Relaxed surfaces of Y4GeSe3 (I4/mmm)

Miller indices refer to the conventional cell with roughly a = 5.8 Å, c = 11.7 Å. A slab's termination, or an adsorbate's site, needn't be the most stable one. Unless it was free, the lattice is the bulk crystal's, which may come from another functional.

A (001) slab (3 Ge, 9 Se and 12 Y atoms), relaxed in r2SCAN with the first 8 atoms held:
24
Lattice="5.7865 0 0 0 5.7865 0 0 0 29.9667" pbc="T T F"
Se 0 0 13.478
Y 2.893 0 13.478
Y 0 2.893 13.478
Ge 2.893 2.893 13.478
Y 2.893 2.893 16.294
Se 2.893 0 16.391
Se 0 2.893 16.391
Y 0 0 16.489
Ge 0 0 7.558
Se 2.893 2.893 7.635
Y 2.893 0 7.776
Y 0 2.893 7.776
Y 0 0 10.466
Se 2.893 0 10.591
Se 0 2.893 10.591
Y 2.893 2.893 10.633
Se 2.893 2.893 19.192
Ge 0 0 19.274
Y 2.893 0 19.362
Y 0 2.893 19.362
Y 0 0 22.002
Y 2.893 2.893 21.968
Se 2.893 0 22.393
Se 0 2.893 22.393
